Relaxed structures from a DFT study of a neutral Ge atom on Ga's site in clean GaAs(001)-c(4×4)β

They can include metastable forms and reference structures, such as a clean host or a free molecule. Learned potentials proposed many of the starting structures, and made any amorphous part.

A slab (As62Ga47GeH12), relaxed in r2SCAN+rVV10 with the first 28 atoms held:
122
Lattice="11.2954 0 0 0 11.2954 0 0 0 32.5" pbc="T T F"
H 3.413 0.589 6
H 9.061 0.589 6
H 5.058 2.235 6
H 10.706 2.235 6
H 0.589 3.413 6
H 6.237 3.413 6
H 3.413 6.237 6
H 9.061 6.237 6
H 5.058 7.882 6
H 10.706 7.882 6
H 0.589 9.061 6
H 6.237 9.061 6
As 4.236 1.412 6.994
As 9.883 1.412 6.994
As 1.412 4.236 6.994
As 7.06 4.236 6.994
As 4.236 7.06 6.994
As 9.883 7.06 6.994
As 1.412 9.883 6.994
As 7.06 9.883 6.994
Ga 0 0 8.406
Ga 5.648 0 8.406
Ga 2.824 2.824 8.406
Ga 8.472 2.824 8.406
Ga 0 5.648 8.406
Ga 5.648 5.648 8.406
Ga 2.824 8.472 8.406
Ga 8.472 8.472 8.406
As 1.423 1.373 9.815
As 7.07 1.373 9.82
As 4.197 4.246 9.821
As 9.845 4.247 9.815
As 1.423 7.021 9.82
As 7.071 7.02 9.814
As 4.196 9.895 9.815
As 9.845 9.894 9.821
Ga 5.609 2.784 11.203
Ga 11.258 2.786 11.192
Ga 5.61 8.433 11.189
Ga 11.259 8.434 11.203
Ga 2.749 5.574 11.268
Ga 8.397 5.573 11.26
Ga 2.749 11.221 11.26
Ga 8.397 11.222 11.268
As 4.187 1.362 12.622
As 9.843 1.371 12.619
As 4.196 7.02 12.617
As 9.835 7.011 12.621
As 1.341 4.165 12.663
As 6.997 4.172 12.665
As 1.35 9.821 12.666
As 6.987 9.812 12.661
Ga 2.772 2.758 14.055
Ga 8.434 2.769 14.054
Ga 5.589 5.609 14.051
Ga 11.227 5.595 14.054
Ga 2.791 8.418 14.054
Ga 8.421 8.407 14.051
Ga 5.578 11.238 14.054
Ga 11.238 11.257 14.054
As 7.011 1.35 15.44
As 4.177 4.19 15.448
As 1.367 7.001 15.44
As 9.822 9.836 15.448
As 1.361 1.355 15.482
As 9.827 4.186 15.488
As 7.009 7.003 15.478
As 4.18 9.832 15.493
Ga 5.593 2.763 16.834
Ga 11.253 8.423 16.834
Ga 11.246 2.77 16.902
Ga 2.762 5.592 16.862
Ga 8.409 5.596 16.906
Ga 5.604 8.413 16.903
Ga 2.762 11.242 16.913
Ga 8.412 11.243 16.862
As 9.818 1.337 18.292
As 4.196 1.391 18.281
As 6.984 4.148 18.281
As 1.378 4.192 18.299
As 4.163 6.989 18.294
As 9.863 7.027 18.274
As 1.323 9.814 18.288
As 7.021 9.848 18.301
Ga 8.387 2.736 19.696
Ga 2.791 2.788 19.727
Ga 5.523 5.503 19.687
Ga 11.272 5.626 19.696
Ga 2.742 8.411 19.696
Ga 8.511 8.487 19.688
Ga 11.219 11.221 19.727
Ga 5.597 11.272 19.695
As 7.014 6.999 20.927
As 4.105 9.906 21.036
As 1.356 1.357 21.05
As 9.893 4.119 21.05
As 7.008 1.348 21.173
As 4.162 4.166 21.246
As 1.367 7.002 21.173
As 9.845 9.848 21.249
Ge 8.429 5.584 22.303
Ga 5.568 8.445 22.256
Ga 5.49 2.597 22.64
Ga 0.009 2.706 22.569
Ga 0.118 8.516 22.642
Ga 2.719 11.289 22.561
Ga 8.51 0.104 22.672
Ga 2.61 5.496 22.671
As 4.255 7.136 23.798
As 6.871 9.758 23.802
As 7.111 4.28 23.859
As 9.734 6.898 23.863
As 10.046 1.325 24.141
As 3.98 1.381 24.144
As 1.397 3.955 24.141
As 1.338 10.023 24.145
As 8.941 3.263 25.238
As 10.754 5.066 25.236
As 6.059 6.175 25.216
As 7.836 7.955 25.215
As 3.282 8.907 25.249
As 5.099 10.732 25.248

A slab (As62Ga47GeH12, net moment 1 μB), relaxed in r2SCAN+rVV10 with the first 28 atoms held:
122
Lattice="11.2954 0 0 0 11.2954 0 0 0 32.5" pbc="T T F"
H 3.413 0.589 6
H 9.061 0.589 6
H 5.058 2.235 6
H 10.706 2.235 6
H 0.589 3.413 6
H 6.237 3.413 6
H 3.413 6.237 6
H 9.061 6.237 6
H 5.058 7.882 6
H 10.706 7.882 6
H 0.589 9.061 6
H 6.237 9.061 6
As 4.236 1.412 6.994
As 9.883 1.412 6.994
As 1.412 4.236 6.994
As 7.06 4.236 6.994
As 4.236 7.06 6.994
As 9.883 7.06 6.994
As 1.412 9.883 6.994
As 7.06 9.883 6.994
Ga 0 0 8.406
Ga 5.648 0 8.406
Ga 2.824 2.824 8.406
Ga 8.472 2.824 8.406
Ga 0 5.648 8.406
Ga 5.648 5.648 8.406
Ga 2.824 8.472 8.406
Ga 8.472 8.472 8.406
As 1.423 1.373 9.816
As 7.071 1.373 9.818
As 4.197 4.246 9.822
As 9.845 4.247 9.815
As 1.423 7.021 9.819
As 7.07 7.021 9.814
As 4.197 9.895 9.814
As 9.845 9.895 9.821
Ga 5.611 2.783 11.202
Ga 11.257 2.787 11.193
Ga 5.609 8.434 11.191
Ga 11.259 8.433 11.202
Ga 2.749 5.574 11.268
Ga 8.396 5.573 11.259
Ga 2.749 11.22 11.26
Ga 8.397 11.223 11.268
As 4.189 1.36 12.621
As 9.841 1.373 12.621
As 4.195 7.02 12.619
As 9.835 7.01 12.618
As 1.339 4.167 12.665
As 6.998 4.171 12.663
As 1.351 9.819 12.666
As 6.988 9.813 12.661
Ga 2.774 2.756 14.048
Ga 5.59 5.606 14.049
Ga 8.422 8.407 14.048
Ga 8.436 2.774 14.059
Ga 11.224 5.598 14.057
Ga 2.789 8.415 14.058
Ga 5.579 11.238 14.057
Ga 11.238 11.256 14.051
As 7.009 1.354 15.444
As 4.173 4.189 15.445
As 1.36 7.005 15.448
As 9.825 9.833 15.446
As 1.361 1.357 15.474
As 9.829 4.19 15.497
As 7.014 7 15.472
As 4.182 9.828 15.497
Ga 5.592 2.771 16.836
Ga 11.248 8.427 16.849
Ga 11.256 2.77 16.903
Ga 2.751 5.582 16.86
Ga 8.416 5.609 16.914
Ga 5.607 8.399 16.9
Ga 2.756 11.24 16.904
Ga 8.419 11.245 16.854
As 9.829 1.334 18.284
As 4.18 1.395 18.274
As 1.378 4.191 18.316
As 6.982 4.16 18.277
As 4.151 6.976 18.284
As 9.867 7.033 18.298
As 1.323 9.828 18.298
As 7.036 9.838 18.282
Ga 5.573 11.237 19.641
Ga 2.772 2.764 19.746
Ga 8.431 2.777 19.67
Ga 5.539 5.532 19.689
Ga 11.254 5.603 19.729
Ga 2.736 8.398 19.684
Ga 8.497 8.485 19.71
Ga 11.228 11.242 19.748
As 7.011 6.998 20.933
As 4.108 9.889 21.019
As 7.025 1.32 21.068
As 1.339 1.378 21.122
As 9.854 4.143 21.085
As 1.38 6.998 21.179
As 4.163 4.151 21.26
As 9.862 9.865 21.262
Ga 5.586 8.434 22.223
Ga 8.345 5.559 22.34
Ga 2.739 11.255 22.535
Ga 8.534 0.167 22.647
Ge 5.62 2.622 22.608
Ga 11.251 2.782 22.592
Ga 2.61 5.515 22.72
Ga 0.134 8.512 22.673
As 6.929 9.787 23.722
As 9.687 6.976 23.79
As 4.32 7.153 23.833
As 6.984 4.331 23.953
As 4.086 1.339 24.068
As 9.962 1.432 24.18
As 1.274 4.091 24.203
As 1.414 10.001 24.163
As 5.203 10.729 25.228
As 8.859 3.349 25.298
As 10.642 5.216 25.286
As 7.915 8.104 25.251
As 3.356 8.916 25.267
As 6.085 6.438 25.412

A slab (As62Ga47GeH12), relaxed in r2SCAN+rVV10 with the first 28 atoms held:
122
Lattice="11.2954 0 0 0 11.2954 0 0 0 32.5" pbc="T T F"
H 3.413 0.589 6
H 9.061 0.589 6
H 5.058 2.235 6
H 10.706 2.235 6
H 0.589 3.413 6
H 6.237 3.413 6
H 3.413 6.237 6
H 9.061 6.237 6
H 5.058 7.882 6
H 10.706 7.882 6
H 0.589 9.061 6
H 6.237 9.061 6
As 4.236 1.412 6.994
As 9.883 1.412 6.994
As 1.412 4.236 6.994
As 7.06 4.236 6.994
As 4.236 7.06 6.994
As 9.883 7.06 6.994
As 1.412 9.883 6.994
As 7.06 9.883 6.994
Ga 0 0 8.406
Ga 5.648 0 8.406
Ga 2.824 2.824 8.406
Ga 8.472 2.824 8.406
Ga 0 5.648 8.406
Ga 5.648 5.648 8.406
Ga 2.824 8.472 8.406
Ga 8.472 8.472 8.406
As 1.423 1.373 9.815
As 7.07 1.373 9.82
As 4.197 4.247 9.821
As 9.845 4.246 9.815
As 1.423 7.021 9.82
As 7.071 7.021 9.814
As 4.196 9.895 9.815
As 9.845 9.894 9.821
Ga 5.611 2.786 11.203
Ga 11.259 2.785 11.192
Ga 5.609 8.434 11.19
Ga 11.257 8.433 11.203
Ga 2.749 5.574 11.269
Ga 8.397 5.573 11.258
Ga 2.749 11.221 11.26
Ga 8.397 11.222 11.269
As 4.188 1.364 12.621
As 9.843 1.371 12.62
As 4.196 7.02 12.618
As 9.833 7.009 12.62
As 1.341 4.165 12.664
As 6.999 4.175 12.664
As 1.349 9.82 12.665
As 6.987 9.812 12.662
Ga 2.775 2.759 14.055
Ga 8.437 2.772 14.054
Ga 5.593 5.612 14.052
Ga 11.224 5.593 14.054
Ga 2.787 8.416 14.054
Ga 8.418 8.403 14.052
Ga 5.58 11.242 14.054
Ga 11.237 11.255 14.054
As 7.014 1.355 15.44
As 4.183 4.191 15.447
As 1.362 6.999 15.44
As 9.822 9.83 15.447
As 1.361 1.356 15.479
As 9.827 4.186 15.494
As 7.009 7.004 15.485
As 4.179 9.834 15.489
Ga 5.606 2.775 16.838
Ga 11.241 8.411 16.839
Ga 11.25 2.767 16.904
Ga 2.763 5.591 16.855
Ga 8.41 5.595 16.917
Ga 5.597 8.419 16.903
Ga 2.762 11.243 16.907
Ga 8.414 11.243 16.855
As 9.821 1.33 18.289
As 4.199 1.394 18.273
As 1.386 4.191 18.296
As 6.989 4.151 18.297
As 4.154 6.993 18.289
As 9.86 7.022 18.291
As 1.321 9.812 18.28
As 7.018 9.857 18.295
Ga 5.62 0.009 19.688
Ga 8.417 2.742 19.706
Ga 2.822 2.806 19.721
Ga 5.533 5.537 19.691
Ga 11.266 5.597 19.706
Ga 2.709 8.389 19.689
Ga 8.475 8.475 19.691
Ga 11.202 11.192 19.721
As 7.005 7.005 20.94
As 1.346 1.371 21.037
As 4.135 9.876 21.009
As 9.909 4.102 21.054
As 7.015 1.362 21.182
As 4.166 4.189 21.248
As 1.354 6.997 21.182
As 9.821 9.845 21.248
Ga 8.435 5.574 22.263
Ga 5.592 8.417 22.294
Ge 2.735 11.275 22.47
Ga 5.522 2.649 22.644
Ga 11.285 2.728 22.594
Ga 0.066 8.49 22.643
Ga 8.502 0.104 22.688
Ga 2.61 5.509 22.689
As 7.124 4.273 23.83
As 9.737 6.888 23.828
As 4.276 7.113 23.84
As 6.899 9.733 23.839
As 3.943 1.359 24.072
As 1.354 10.068 24.072
As 10.032 1.332 24.158
As 1.381 3.981 24.16
As 6.117 6.098 25.234
As 7.91 7.893 25.235
As 3.276 8.933 25.222
As 5.08 10.734 25.224
As 8.913 3.277 25.259
As 10.732 5.1 25.26

A slab (As62Ga47GeH12), relaxed in r2SCAN+rVV10 with the first 28 atoms held:
122
Lattice="11.2954 0 0 0 11.2954 0 0 0 32.5" pbc="T T F"
H 3.413 0.589 6
H 9.061 0.589 6
H 5.058 2.235 6
H 10.706 2.235 6
H 0.589 3.413 6
H 6.237 3.413 6
H 3.413 6.237 6
H 9.061 6.237 6
H 5.058 7.882 6
H 10.706 7.882 6
H 0.589 9.061 6
H 6.237 9.061 6
As 4.236 1.412 6.994
As 9.883 1.412 6.994
As 1.412 4.236 6.994
As 7.06 4.236 6.994
As 4.236 7.06 6.994
As 9.883 7.06 6.994
As 1.412 9.883 6.994
As 7.06 9.883 6.994
Ga 0 0 8.406
Ga 5.648 0 8.406
Ga 2.824 2.824 8.406
Ga 8.472 2.824 8.406
Ga 0 5.648 8.406
Ga 5.648 5.648 8.406
Ga 2.824 8.472 8.406
Ga 8.472 8.472 8.406
As 1.423 1.373 9.815
As 7.07 1.373 9.82
As 4.196 4.246 9.822
As 9.845 4.246 9.814
As 1.423 7.021 9.819
As 7.071 7.022 9.814
As 4.196 9.895 9.814
As 9.845 9.894 9.822
Ga 5.609 2.783 11.203
Ga 11.257 2.785 11.193
Ga 5.611 8.436 11.19
Ga 11.259 8.433 11.203
Ga 2.747 5.573 11.269
Ga 8.399 5.574 11.257
Ga 2.749 11.22 11.259
Ga 8.397 11.223 11.269
As 4.187 1.359 12.623
As 9.843 1.372 12.621
As 4.195 7.02 12.615
As 9.837 7.009 12.621
As 1.337 4.165 12.666
As 6.999 4.174 12.66
As 1.35 9.821 12.666
As 6.987 9.815 12.664
Ga 5.593 5.61 14.044
Ga 8.426 8.409 14.048
Ga 2.768 2.751 14.052
Ga 8.433 2.773 14.053
Ga 11.224 5.595 14.062
Ga 2.791 8.416 14.052
Ga 5.578 11.241 14.062
Ga 11.239 11.256 14.055
As 7.011 1.361 15.445
As 4.181 4.188 15.435
As 1.368 7.005 15.444
As 9.825 9.832 15.447
As 1.36 1.354 15.484
As 9.821 4.184 15.497
As 7.011 7.004 15.473
As 4.177 9.827 15.497
Ga 5.574 2.762 16.838
Ga 2.756 5.568 16.847
Ga 11.251 8.422 16.844
Ga 11.244 2.765 16.909
Ga 8.42 5.621 16.91
Ga 5.627 8.426 16.902
Ga 2.76 11.239 16.917
Ga 8.416 11.245 16.854
As 9.812 1.331 18.286
As 4.197 1.383 18.285
As 6.996 4.143 18.29
As 1.38 4.195 18.293
As 4.146 6.998 18.284
As 9.869 7.026 18.29
As 1.328 9.809 18.292
As 7.023 9.866 18.298
Ga 8.423 2.725 19.741
Ga 2.785 2.782 19.713
Ge 5.535 5.537 19.693
Ga 11.273 5.605 19.715
Ga 2.727 8.42 19.741
Ga 8.49 8.487 19.681
Ga 11.216 11.218 19.738
Ga 5.602 11.276 19.714
As 7.005 7.003 20.955
As 1.361 1.359 21.055
As 9.911 4.109 21.053
As 4.108 9.913 21.052
As 7.011 1.348 21.189
As 4.168 4.168 21.245
As 1.349 7.01 21.189
As 9.837 9.837 21.251
Ga 8.436 5.546 22.28
Ga 5.547 8.437 22.276
Ga 2.717 0.003 22.564
Ga 0.005 2.718 22.562
Ga 8.512 0.092 22.69
Ga 5.54 2.616 22.696
Ga 2.615 5.539 22.696
Ga 0.092 8.512 22.691
As 7.122 4.273 23.847
As 9.725 6.896 23.815
As 4.274 7.123 23.843
As 6.895 9.725 23.813
As 10.047 1.337 24.143
As 3.971 1.4 24.131
As 1.401 3.97 24.132
As 1.336 10.045 24.145
As 10.739 5.103 25.226
As 6.11 6.115 25.235
As 7.903 7.907 25.225
As 5.104 10.738 25.226
As 8.932 3.278 25.253
As 3.279 8.93 25.253

A slab (As62Ga47GeH12), relaxed in r2SCAN+rVV10 with the first 28 atoms held:
122
Lattice="11.2954 0 0 0 11.2954 0 0 0 32.5" pbc="T T F"
H 3.413 0.589 6
H 9.061 0.589 6
H 5.058 2.235 6
H 10.706 2.235 6
H 0.589 3.413 6
H 6.237 3.413 6
H 3.413 6.237 6
H 9.061 6.237 6
H 5.058 7.882 6
H 10.706 7.882 6
H 0.589 9.061 6
H 6.237 9.061 6
As 4.236 1.412 6.994
As 9.883 1.412 6.994
As 1.412 4.236 6.994
As 7.06 4.236 6.994
As 4.236 7.06 6.994
As 9.883 7.06 6.994
As 1.412 9.883 6.994
As 7.06 9.883 6.994
Ga 0 0 8.406
Ga 5.648 0 8.406
Ga 2.824 2.824 8.406
Ga 8.472 2.824 8.406
Ga 0 5.648 8.406
Ga 5.648 5.648 8.406
Ga 2.824 8.472 8.406
Ga 8.472 8.472 8.406
As 1.423 1.373 9.813
As 7.07 1.372 9.821
As 4.197 4.246 9.821
As 9.846 4.247 9.815
As 1.423 7.021 9.821
As 7.071 7.021 9.813
As 4.197 9.895 9.815
As 9.845 9.894 9.82
Ga 5.608 2.784 11.203
Ga 11.261 2.786 11.192
Ga 5.61 8.432 11.19
Ga 11.258 8.434 11.203
Ga 2.75 5.574 11.269
Ga 8.398 5.576 11.257
Ga 2.747 11.221 11.259
Ga 8.395 11.219 11.269
As 4.183 1.362 12.623
As 9.843 1.371 12.616
As 4.196 7.02 12.619
As 9.833 7.013 12.621
As 1.345 4.164 12.666
As 6.998 4.175 12.66
As 1.349 9.822 12.666
As 6.987 9.808 12.665
Ga 8.436 2.773 14.046
Ga 11.23 5.6 14.049
Ga 2.774 2.757 14.064
Ga 5.594 5.608 14.05
Ga 2.789 8.419 14.054
Ga 8.42 8.403 14.061
Ga 5.571 11.234 14.051
Ga 11.237 11.257 14.053
As 7.009 1.354 15.426
As 1.363 7.004 15.438
As 1.355 1.353 15.487
As 4.188 4.191 15.453
As 9.829 4.187 15.482
As 7.007 6.996 15.49
As 4.177 9.831 15.494
As 9.825 9.837 15.452
Ga 5.593 2.743 16.837
Ga 11.252 8.42 16.843
Ga 8.387 11.236 16.847
Ga 11.258 2.794 16.902
Ga 2.764 5.597 16.854
Ga 8.437 5.603 16.911
Ga 5.597 8.411 16.91
Ga 2.758 11.239 16.918
As 9.824 1.321 18.283
As 4.188 1.393 18.283
As 1.395 4.197 18.296
As 6.983 4.155 18.292
As 4.155 6.984 18.289
As 9.863 7.032 18.289
As 1.319 9.816 18.291
As 7.021 9.849 18.295
Ge 8.414 2.738 19.704
Ga 2.798 2.796 19.743
Ga 5.517 5.541 19.729
Ga 11.276 5.61 19.693
Ga 2.737 8.406 19.709
Ga 8.484 8.479 19.704
Ga 5.59 11.267 19.682
Ga 11.226 11.202 19.768
As 7.003 7.013 20.941
As 4.112 9.904 21.041
As 1.37 1.352 21.053
As 9.893 4.113 21.063
As 7.006 1.355 21.178
As 1.353 7.003 21.183
As 4.163 4.175 21.26
As 9.842 9.829 21.259
Ga 8.397 5.581 22.285
Ga 5.571 8.438 22.265
Ga 0.003 2.678 22.565
Ga 2.728 11.281 22.558
Ga 8.529 0.088 22.694
Ga 5.523 2.662 22.695
Ga 2.617 5.52 22.69
Ga 0.103 8.497 22.693
As 9.741 6.877 23.819
As 4.269 7.138 23.829
As 6.883 9.749 23.811
As 7.123 4.279 23.862
As 3.999 1.374 24.117
As 1.365 3.974 24.122
As 1.338 10.044 24.142
As 10.05 1.321 24.157
As 10.737 5.088 25.249
As 6.1 6.141 25.228
As 7.907 7.919 25.204
As 5.105 10.742 25.249
As 8.931 3.269 25.258
As 3.281 8.928 25.253

A slab (As62Ga47GeH12), relaxed in r2SCAN+rVV10 with the first 28 atoms held:
122
Lattice="11.2954 0 0 0 11.2954 0 0 0 32.5" pbc="T T F"
H 3.413 0.589 6
H 9.061 0.589 6
H 5.058 2.235 6
H 10.706 2.235 6
H 0.589 3.413 6
H 6.237 3.413 6
H 3.413 6.237 6
H 9.061 6.237 6
H 5.058 7.882 6
H 10.706 7.882 6
H 0.589 9.061 6
H 6.237 9.061 6
As 4.236 1.412 6.994
As 9.883 1.412 6.994
As 1.412 4.236 6.994
As 7.06 4.236 6.994
As 4.236 7.06 6.994
As 9.883 7.06 6.994
As 1.412 9.883 6.994
As 7.06 9.883 6.994
Ga 0 0 8.406
Ga 5.648 0 8.406
Ga 2.824 2.824 8.406
Ga 8.472 2.824 8.406
Ga 0 5.648 8.406
Ga 5.648 5.648 8.406
Ga 2.824 8.472 8.406
Ga 8.472 8.472 8.406
As 1.422 1.373 9.815
As 7.071 1.373 9.82
As 4.198 4.247 9.821
As 9.845 4.246 9.814
As 1.423 7.021 9.82
As 7.071 7.021 9.814
As 4.196 9.895 9.814
As 9.845 9.894 9.822
Ga 5.612 2.787 11.203
Ga 11.256 2.784 11.193
Ga 5.61 8.435 11.191
Ga 11.258 8.432 11.203
Ga 2.75 5.576 11.269
Ga 8.398 5.573 11.257
Ga 2.748 11.219 11.259
Ga 8.396 11.221 11.27
As 4.187 1.362 12.617
As 9.839 1.372 12.622
As 4.196 7.023 12.621
As 9.834 7.009 12.62
As 1.34 4.165 12.661
As 7.001 4.174 12.665
As 1.35 9.818 12.667
As 6.987 9.812 12.663
Ga 2.774 2.757 14.047
Ga 5.599 5.616 14.05
Ga 8.435 2.772 14.062
Ga 11.226 5.593 14.052
Ga 2.789 8.418 14.062
Ga 8.42 8.403 14.053
Ga 5.576 11.242 14.052
Ga 11.234 11.25 14.051
As 7.003 1.353 15.444
As 4.183 4.189 15.436
As 1.36 6.997 15.444
As 9.822 9.829 15.447
As 1.361 1.354 15.472
As 9.832 4.188 15.497
As 7.012 7.005 15.486
As 4.182 9.839 15.497
Ga 5.606 2.792 16.839
Ga 2.786 5.6 16.848
Ga 11.245 8.415 16.845
Ga 11.239 2.744 16.9
Ga 8.414 5.598 16.919
Ga 5.604 8.42 16.91
Ga 2.739 11.233 16.909
Ga 8.41 11.239 16.854
As 9.81 1.327 18.286
As 4.204 1.382 18.282
As 6.995 4.149 18.295
As 1.379 4.201 18.289
As 4.152 6.998 18.288
As 9.867 7.02 18.288
As 1.324 9.807 18.293
As 7.018 9.864 18.296
Ga 8.411 2.736 19.714
Ge 2.789 2.786 19.728
Ga 5.535 5.538 19.673
Ga 11.261 5.615 19.741
Ga 2.738 8.408 19.714
Ga 8.482 8.479 19.696
Ga 11.211 11.214 19.717
Ga 5.613 11.264 19.741
As 7.002 7 20.931
As 1.359 1.358 21.072
As 9.888 4.117 21.052
As 4.115 9.89 21.052
As 7.016 1.356 21.189
As 4.167 4.167 21.246
As 1.357 7.015 21.189
As 9.845 9.845 21.244
Ga 8.418 5.582 22.272
Ga 5.583 8.42 22.268
Ga 11.281 2.761 22.569
Ga 2.759 11.28 22.57
Ga 8.512 0.088 22.685
Ga 5.519 2.593 22.695
Ga 2.592 5.518 22.696
Ga 0.088 8.512 22.685
As 7.106 4.275 23.822
As 9.723 6.897 23.822
As 4.275 7.107 23.818
As 6.896 9.724 23.821
As 10.061 1.325 24.127
As 1.326 10.059 24.128
As 3.985 1.372 24.158
As 1.373 3.984 24.158
As 8.918 3.26 25.226
As 6.099 6.104 25.221
As 7.897 7.901 25.23
As 3.262 8.917 25.226
As 10.713 5.096 25.25
As 5.096 10.713 25.25

A slab (As62Ga47GeH12, net moment 1 μB), relaxed in r2SCAN+rVV10 with the first 28 atoms held:
122
Lattice="11.2954 0 0 0 11.2954 0 0 0 32.5" pbc="T T F"
H 3.413 0.589 6
H 9.061 0.589 6
H 5.058 2.235 6
H 10.706 2.235 6
H 0.589 3.413 6
H 6.237 3.413 6
H 3.413 6.237 6
H 9.061 6.237 6
H 5.058 7.882 6
H 10.706 7.882 6
H 0.589 9.061 6
H 6.237 9.061 6
As 4.236 1.412 6.994
As 9.883 1.412 6.994
As 1.412 4.236 6.994
As 7.06 4.236 6.994
As 4.236 7.06 6.994
As 9.883 7.06 6.994
As 1.412 9.883 6.994
As 7.06 9.883 6.994
Ga 0 0 8.406
Ga 5.648 0 8.406
Ga 2.824 2.824 8.406
Ga 8.472 2.824 8.406
Ga 0 5.648 8.406
Ga 5.648 5.648 8.406
Ga 2.824 8.472 8.406
Ga 8.472 8.472 8.406
As 1.423 1.374 9.816
As 7.071 1.371 9.821
As 4.195 4.247 9.823
As 9.846 4.246 9.813
As 1.425 7.02 9.82
As 7.07 7.022 9.812
As 4.197 9.895 9.815
As 9.844 9.897 9.822
Ga 5.605 2.779 11.2
Ga 11.256 2.787 11.193
Ga 5.61 8.433 11.19
Ga 11.265 8.439 11.199
Ga 2.748 5.574 11.276
Ga 8.397 5.573 11.252
Ga 2.749 11.221 11.261
Ga 8.396 11.222 11.276
As 4.186 1.36 12.625
As 9.843 1.377 12.625
As 4.199 7.022 12.622
As 9.836 7.012 12.61
As 1.334 4.164 12.67
As 6.996 4.172 12.655
As 1.353 9.822 12.669
As 6.985 9.807 12.667
Ga 5.583 5.588 14.047
Ga 8.443 8.413 14.047
Ga 2.769 2.754 14.058
Ga 8.413 2.765 14.053
Ga 11.232 5.618 14.052
Ga 2.795 8.421 14.061
Ga 5.575 11.235 14.062
Ga 11.243 11.261 14.057
As 7.008 1.348 15.447
As 4.173 4.187 15.449
As 1.369 7.006 15.447
As 9.826 9.84 15.449
As 1.359 1.358 15.486
As 9.831 4.183 15.488
As 7.003 7.011 15.471
As 4.182 9.831 15.504
Ga 5.579 2.754 16.838
Ga 11.264 8.439 16.838
Ga 11.256 2.761 16.939
Ga 2.76 5.589 16.867
Ge 8.407 5.6 16.939
Ga 5.597 8.42 16.942
Ga 2.761 11.245 16.933
Ga 8.417 11.245 16.867
As 9.824 1.321 18.301
As 4.192 1.394 18.302
As 6.96 4.126 18.314
As 1.395 4.188 18.308
As 4.146 6.985 18.298
As 9.887 7.053 18.309
As 1.322 9.82 18.309
As 7.027 9.865 18.305
Ga 8.429 2.73 19.724
Ga 5.508 5.538 19.724
Ga 11.28 5.586 19.725
Ga 2.74 8.412 19.716
Ga 8.477 8.501 19.725
Ga 5.597 11.275 19.716
Ga 2.788 2.781 19.768
Ga 11.228 11.226 19.768
As 7.007 7.005 20.935
As 1.359 1.357 21.112
As 9.896 4.116 21.063
As 4.113 9.899 21.052
As 7.004 1.361 21.174
As 1.356 7.008 21.174
As 4.157 4.163 21.273
As 9.85 9.855 21.273
Ga 8.425 5.586 22.27
Ga 5.582 8.43 22.263
Ga 11.275 2.739 22.593
Ga 2.741 11.269 22.589
Ga 8.502 0.122 22.69
Ga 5.506 2.602 22.684
Ga 2.594 5.509 22.69
Ga 0.115 8.507 22.684
As 7.097 4.287 23.815
As 9.725 6.914 23.813
As 4.287 7.1 23.81
As 6.912 9.726 23.81
As 4.026 1.331 24.169
As 9.986 1.39 24.176
As 1.327 4.026 24.177
As 1.385 9.985 24.171
As 6.111 6.107 25.233
As 7.906 7.903 25.233
As 8.873 3.321 25.278
As 10.692 5.14 25.278
As 3.32 8.87 25.271
As 5.142 10.693 25.271
